Relaxed surfaces of NdCoSi2 (Cmcm)

Miller indices refer to the conventional cell with roughly a = 4.1 Å, b = 16.4 Å, c = 4.0 Å. A slab's termination, or an adsorbate's site, needn't be the most stable one. Unless it was free, the lattice is the bulk crystal's, which may come from another functional.

A (110) slab (4 Co, 4 Nd and 8 Si atoms), relaxed in RPBE:
16
Lattice="4.0926 0 0 0 8.4998 0 0 0 22.7727" pbc="T T F"
Nd 1.023 6.658 7.958
Si 3.069 4.399 8.315
Co 1.023 3.484 8.75
Si 1.023 1.203 8.952
Si 3.069 8.374 9.509
Co 3.069 6.132 9.992
Si 1.023 5.027 10.515
Nd 3.069 2.709 10.93
Nd 1.023 7.858 11.842
Si 3.069 5.54 12.258
Co 1.023 4.434 12.781
Si 1.023 2.192 13.263
Si 3.069 0.864 13.821
Co 3.069 7.082 14.023
Si 1.023 6.167 14.457
Nd 3.069 3.909 14.815

A (110) slab with H added as an adsorbate (8 Co, 1 H, 8 Nd and 16 Si atoms), relaxed in RPBE with the first 16 atoms held:
33
Lattice="8.1853 0 0 0 8.4998 0 0 0 22.7727" pbc="T T F"
Nd 1.023 6.658 6.708
Nd 5.116 6.658 6.708
Si 3.069 4.399 7.065
Si 7.162 4.399 7.065
Co 1.023 3.484 7.5
Co 5.116 3.484 7.5
Si 1.023 1.203 7.702
Si 5.116 1.203 7.702
Si 3.069 8.374 8.259
Si 7.162 8.374 8.259
Co 3.069 6.132 8.742
Co 7.162 6.132 8.742
Si 1.023 5.027 9.265
Si 5.116 5.027 9.265
Nd 3.069 2.709 9.68
Nd 7.162 2.709 9.68
Nd 1.022 7.86 10.57
Nd 5.114 7.863 10.569
Si 3.073 5.549 11.02
Si 7.154 5.556 11.027
Co 1.039 4.434 11.528
Co 5.106 4.42 11.513
Si 1.032 2.183 12
Si 5.108 2.177 12.004
Si 7.165 0.883 12.543
Si 3.071 0.836 12.562
Co 3.062 7.06 12.848
Co 7.145 7.129 12.804
Si 0.952 6.148 13.109
Si 5.149 6.153 13.121
Nd 3.074 3.89 13.544
Nd 7.155 3.88 13.545
H 2.453 6.26 14.111

A (110) slab with H added as an adsorbate (8 Co, 1 H, 8 Nd and 16 Si atoms), relaxed in RPBE with the first 16 atoms held:
33
Lattice="8.1853 0 0 0 8.4998 0 0 0 22.7727" pbc="T T F"
Nd 1.023 6.658 6.708
Nd 5.116 6.658 6.708
Si 3.069 4.399 7.065
Si 7.162 4.399 7.065
Co 1.023 3.484 7.5
Co 5.116 3.484 7.5
Si 1.023 1.203 7.702
Si 5.116 1.203 7.702
Si 3.069 8.374 8.259
Si 7.162 8.374 8.259
Co 3.069 6.132 8.742
Co 7.162 6.132 8.742
Si 1.023 5.027 9.265
Si 5.116 5.027 9.265
Nd 3.069 2.709 9.68
Nd 7.162 2.709 9.68
Nd 1.023 7.856 10.608
Nd 5.116 7.867 10.585
Si 3.072 5.534 10.998
Si 7.16 5.534 10.998
Co 1.023 4.464 11.528
Co 5.116 4.471 11.557
Si 1.023 2.207 12.024
Si 5.116 2.213 12.04
Si 3.079 0.852 12.539
Si 7.152 0.852 12.539
Co 3.055 7.055 12.771
Co 7.176 7.055 12.771
Si 5.116 6.202 13.218
Si 1.023 6.165 13.318
Nd 3.024 3.93 13.608
Nd 7.208 3.93 13.608
H 1.023 5.012 14.567

A (110) slab with H added as an adsorbate (8 Co, 1 H, 8 Nd and 16 Si atoms), relaxed in RPBE with the first 16 atoms held:
33
Lattice="8.1853 0 0 0 8.4998 0 0 0 22.7727" pbc="T T F"
Nd 1.023 6.658 6.708
Nd 5.116 6.658 6.708
Si 3.069 4.399 7.065
Si 7.162 4.399 7.065
Co 1.023 3.484 7.5
Co 5.116 3.484 7.5
Si 1.023 1.203 7.702
Si 5.116 1.203 7.702
Si 3.069 8.374 8.259
Si 7.162 8.374 8.259
Co 3.069 6.132 8.742
Co 7.162 6.132 8.742
Si 1.023 5.027 9.265
Si 5.116 5.027 9.265
Nd 3.069 2.709 9.68
Nd 7.162 2.709 9.68
Nd 1.02 7.854 10.567
Nd 5.119 7.854 10.567
Si 3.069 5.536 10.997
Si 7.162 5.558 11.052
Co 1.03 4.413 11.521
Co 5.109 4.413 11.521
Si 1.035 2.18 12.042
Si 5.104 2.18 12.042
Si 3.069 0.826 12.531
Si 7.162 0.879 12.538
Co 3.069 7.063 12.776
Co 7.162 7.148 12.883
Si 1.008 6.168 13.149
Si 5.131 6.168 13.149
Nd 3.069 3.915 13.551
Nd 7.162 3.931 13.562
H 7.162 8.383 13.933

A (110) slab with N added as an adsorbate (8 Co, 1 N, 8 Nd and 16 Si atoms), relaxed in RPBE with the first 16 atoms held:
33
Lattice="8.1853 0 0 0 8.4998 0 0 0 22.7727" pbc="T T F"
Nd 1.023 6.658 6.708
Nd 5.116 6.658 6.708
Si 3.069 4.399 7.065
Si 7.162 4.399 7.065
Co 1.023 3.484 7.5
Co 5.116 3.484 7.5
Si 1.023 1.203 7.702
Si 5.116 1.203 7.702
Si 3.069 8.374 8.259
Si 7.162 8.374 8.259
Co 3.069 6.132 8.742
Co 7.162 6.132 8.742
Si 1.023 5.027 9.265
Si 5.116 5.027 9.265
Nd 3.069 2.709 9.68
Nd 7.162 2.709 9.68
Nd 1.023 7.857 10.596
Nd 5.116 7.856 10.569
Si 3.065 5.53 11.005
Si 7.166 5.53 11.005
Co 5.116 4.43 11.48
Co 1.023 4.471 11.609
Si 1.023 2.162 11.929
Si 5.116 2.197 11.994
Si 3.076 0.867 12.536
Si 7.156 0.867 12.536
Co 3.12 7.096 12.721
Co 7.112 7.096 12.721
Si 5.116 6.139 13.208
Si 1.023 6.38 13.307
Nd 3.082 3.888 13.654
Nd 7.15 3.888 13.654
N 1.023 4.795 13.999

A (110) slab with N added as an adsorbate (8 Co, 1 N, 8 Nd and 16 Si atoms), relaxed in RPBE with the first 16 atoms held:
33
Lattice="8.1853 0 0 0 8.4998 0 0 0 22.7727" pbc="T T F"
Nd 1.023 6.658 6.708
Nd 5.116 6.658 6.708
Si 3.069 4.399 7.065
Si 7.162 4.399 7.065
Co 1.023 3.484 7.5
Co 5.116 3.484 7.5
Si 1.023 1.203 7.702
Si 5.116 1.203 7.702
Si 3.069 8.374 8.259
Si 7.162 8.374 8.259
Co 3.069 6.132 8.742
Co 7.162 6.132 8.742
Si 1.023 5.027 9.265
Si 5.116 5.027 9.265
Nd 3.069 2.709 9.68
Nd 7.162 2.709 9.68
Nd 1.03 7.867 10.553
Nd 5.117 7.881 10.594
Si 3.004 5.516 10.97
Si 7.079 5.542 10.995
Co 0.929 4.535 11.59
Co 5.039 4.49 11.575
Si 5.225 2.197 12.035
Si 1.062 2.26 12.076
Si 7.218 0.855 12.512
Si 3.21 0.679 12.63
Co 3.432 6.953 12.707
Co 7.52 7.057 12.693
Si 5.484 6.208 13.234
Si 1.346 6.24 13.259
N 2.18 1.856 13.427
Nd 7.271 3.916 13.638
Nd 3.209 3.952 13.692

A (110) slab (8 Co, 8 Nd and 16 Si atoms), relaxed in RPBE with the first 16 atoms held:
32
Lattice="8.1853 0 0 0 8.4998 0 0 0 22.7727" pbc="T T F"
Nd 1.023 6.658 6.708
Nd 5.116 6.658 6.708
Si 3.069 4.399 7.065
Si 7.162 4.399 7.065
Co 1.023 3.484 7.5
Co 5.116 3.484 7.5
Si 1.023 1.203 7.702
Si 5.116 1.203 7.702
Si 3.069 8.374 8.259
Si 7.162 8.374 8.259
Co 3.069 6.132 8.742
Co 7.162 6.132 8.742
Si 1.023 5.027 9.265
Si 5.116 5.027 9.265
Nd 3.069 2.709 9.68
Nd 7.162 2.709 9.68
Nd 1.023 7.863 10.594
Nd 5.116 7.859 10.594
Si 3.067 5.542 11.007
Si 7.164 5.542 11.007
Co 1.023 4.432 11.53
Co 5.116 4.441 11.53
Si 1.023 2.192 12.023
Si 5.116 2.2 12.016
Si 3.074 0.863 12.572
Si 7.158 0.863 12.572
Co 3.069 7.084 12.772
Co 7.163 7.084 12.772
Si 1.023 6.174 13.209
Si 5.116 6.177 13.215
Nd 3.069 3.921 13.568
Nd 7.163 3.921 13.568
